Relaxed crystal structures

TlC4F (P1), relaxed in r2SCAN+rVV10:
{"group": "P1", "cell": {"a": 4.253, "b": 4.253, "c": 16.111, "alpha": 87.53, "beta": 95.08, "gamma": 120}, "sites": [["Tl", "1a", 0.0686, 0, 0.2058], ["Tl", "1a", 0.4693, 0.668, 0.4046], ["Tl", "1a", 0.1924, 0.0017, 0.5726], ["F", "1a", 0.4175, 0.667, 0.2517], ["F", "1a", 0.1197, 0.001, 0.3564], ["F", "1a", 0.8461, 0.3348, 0.5344], ["C", "1a", 0.3308, 0.0007, -0.0115], ["C", "1a", 0.6641, 0.0007, -0.0116], ["C", "1a", -0.0026, 0.334, -0.0115], ["C", "1a", -0.0026, 0.6673, -0.0116], ["C", "1a", 0.3308, 0.334, -0.0116], ["C", "1a", 0.6641, 0.6673, -0.0116], ["C", "1a", 0.5937, 0.0013, 0.7798], ["C", "1a", 0.927, 0.0013, 0.7798], ["C", "1a", 0.2604, 0.3346, 0.7798], ["C", "1a", 0.2604, 0.6679, 0.7798], ["C", "1a", 0.5937, 0.3346, 0.7798], ["C", "1a", 0.927, 0.6679, 0.7798]]}

TlC4Cl (P1), relaxed in r2SCAN+rVV10:
{"group": "P1", "cell": {"a": 4.254, "b": 4.254, "c": 19.836, "alpha": 87.99, "beta": 94.14, "gamma": 120}, "sites": [["Tl", "1a", 0.0551, 0, 0.1654], ["Tl", "1a", 0.7947, 0.3348, 0.38], ["Tl", "1a", 0.5344, 0.6697, 0.5946], ["Cl", "1a", 0.4159, 0.6672, 0.2463], ["Cl", "1a", 0.1554, 0.002, 0.4606], ["Cl", "1a", 0.895, 0.3369, 0.6752], ["C", "1a", 0.3341, -0.0003, 0.0036], ["C", "1a", 0.6675, -0.0002, 0.0036], ["C", "1a", 0.0008, 0.333, 0.0036], ["C", "1a", 0.0008, 0.6665, 0.0036], ["C", "1a", 0.3341, 0.3331, 0.0036], ["C", "1a", 0.6675, 0.6664, 0.0036], ["C", "1a", 0.6173, 0.0052, 0.8363], ["C", "1a", 0.9508, 0.0052, 0.8363], ["C", "1a", 0.2842, 0.3387, 0.8363], ["C", "1a", 0.2843, 0.6722, 0.8363], ["C", "1a", 0.6173, 0.3387, 0.8363], ["C", "1a", 0.9508, 0.6721, 0.8363]]}

TlC4F (P1), relaxed in r2SCAN+rVV10:
{"group": "P1", "cell": {"a": 4.249, "b": 4.248, "c": 16.422, "alpha": 87.47, "beta": 94.97, "gamma": 120}, "sites": [["Tl", "1a", 0.07, 0, 0.21], ["Tl", "1a", 0.4688, 0.6656, 0.4066], ["Tl", "1a", -0.1374, 0.331, 0.5883], ["F", "1a", 0.419, 0.6665, 0.2571], ["F", "1a", 0.1186, -0.0008, 0.3559], ["F", "1a", 0.184, 0.9978, 0.5525], ["C", "1a", 0.3324, -0.0009, -0.0042], ["C", "1a", 0.6657, -0.0009, -0.0042], ["C", "1a", -0.0009, 0.3325, -0.0042], ["C", "1a", -0.0009, 0.6658, -0.0042], ["C", "1a", 0.3324, 0.3325, -0.0042], ["C", "1a", 0.6657, 0.6658, -0.0042], ["C", "1a", 0.5965, -0.0012, 0.7911], ["C", "1a", 0.9298, -0.0012, 0.7911], ["C", "1a", 0.2632, 0.3321, 0.7911], ["C", "1a", 0.2632, 0.6654, 0.7911], ["C", "1a", 0.5965, 0.3321, 0.7911], ["C", "1a", 0.9298, 0.6654, 0.7911]]}

TlP4F (P21/m), relaxed in r2SCAN+rVV10:
{"group": "P2_1/m", "cell": {"a": 4.315, "b": 3.34, "c": 16.543, "beta": 93.67}, "sites": [["Tl", "2e", 0.7422, 0.25, 0.4111], ["F", "2e", 0.2104, 0.75, 0.4426], ["P", "2e", 0.9493, 0.25, 0.0975], ["P", "2e", 0.6104, 0.75, 0.0964], ["P", "2e", 0.143, 0.25, 0.2268], ["P", "2e", 0.4819, 0.75, 0.2257]]}

TlP4Cl (P21/m), relaxed in r2SCAN+rVV10:
{"group": "P2_1/m", "cell": {"a": 4.492, "b": 6.538, "c": 10.286, "beta": 97.3}, "sites": [["Tl", "2e", 0.2462, 0.25, 0.3943], ["P", "2e", 0.3794, 0.25, 0.8918], ["P", "2e", 0.613, 0.25, 0.0994], ["P", "4f", 0.0548, 0.5017, 0.8964], ["Cl", "2e", 0.7991, 0.25, 0.5816]]}

TlC4Br (Immm), relaxed in r2SCAN+rVV10:
{"group": "Immm", "cell": {"a": 4.258, "b": 4.91, "c": 20.037}, "sites": [["Tl", "4i", 0, 0, 0.1654], ["Br", "4i", 0, 0, 0.3195], ["C", "4e", 0.3334, 0, 0], ["C", "4f", 0.3336, 0.5, 0], ["C", "8n", 0.1667, 0.2504, 0]]}

TlC4F (P1), relaxed in r2SCAN+rVV10:
{"group": "P1", "cell": {"a": 4.255, "b": 4.255, "c": 15.666, "alpha": 87.42, "beta": 95.21, "gamma": 120}, "sites": [["Tl", "1a", 0.071, 0, 0.2129], ["Tl", "1a", 0.4674, 0.667, 0.401], ["Tl", "1a", 0.8569, 0.3339, 0.569], ["F", "1a", 0.4144, 0.6667, 0.2428], ["F", "1a", 0.7841, 0.3336, 0.3515], ["F", "1a", 0.1779, 0.0005, 0.5322], ["C", "1a", 0.3325, -0.0004, -0.0019], ["C", "1a", 0.6658, -0.0004, -0.002], ["C", "1a", -0.0008, 0.333, -0.0019], ["C", "1a", -0.0008, 0.6663, -0.002], ["C", "1a", 0.3325, 0.333, -0.002], ["C", "1a", 0.6658, 0.6663, -0.0019], ["C", "1a", 0.5951, 0.0007, 0.7835], ["C", "1a", 0.9285, 0.0007, 0.7835], ["C", "1a", 0.2618, 0.3341, 0.7835], ["C", "1a", 0.2618, 0.6674, 0.7835], ["C", "1a", 0.5951, 0.3341, 0.7835], ["C", "1a", 0.9285, 0.6674, 0.7835]]}

TlC4F (P1), relaxed in r2SCAN:
{"group": "P1", "cell": {"a": 4.254, "b": 4.254, "c": 17.013, "alpha": 87.62, "beta": 94.79, "gamma": 120}, "sites": [["Tl", "1a", 0.073, 0, 0.219], ["Tl", "1a", 0.4701, 0.667, 0.4092], ["Tl", "1a", 0.1946, 0.0006, 0.5819], ["F", "1a", 0.4214, 0.6667, 0.264], ["F", "1a", 0.1208, 0.0003, 0.3617], ["F", "1a", 0.8485, 0.3338, 0.5438], ["C", "1a", 0.3319, -0.0007, -0.0023], ["C", "1a", 0.6652, -0.0007, -0.0023], ["C", "1a", -0.0014, 0.3327, -0.0023], ["C", "1a", -0.0014, 0.666, -0.0023], ["C", "1a", 0.3319, 0.3327, -0.0023], ["C", "1a", 0.6652, 0.666, -0.0023], ["C", "1a", 0.5974, 0.0005, 0.7905], ["C", "1a", 0.9308, 0.0005, 0.7904], ["C", "1a", 0.2641, 0.3339, 0.7905], ["C", "1a", 0.2641, 0.6672, 0.7904], ["C", "1a", 0.5974, 0.3339, 0.7904], ["C", "1a", 0.9308, 0.6672, 0.7905]]}

TlMnF4 (C2/c), relaxed in r2SCAN+rVV10:
{"group": "I2/a", "cell": {"a": 5.521, "b": 5.208, "c": 12.316, "beta": 95.85}, "sites": [["Tl", "4e", 0.25, 0.7845, 0], ["Mn", "4d", 0.25, 0.25, 0.25], ["F", "8f", 0.4423, 0.5381, 0.2894], ["F", "8f", 0.2964, 0.142, 0.3921]]}
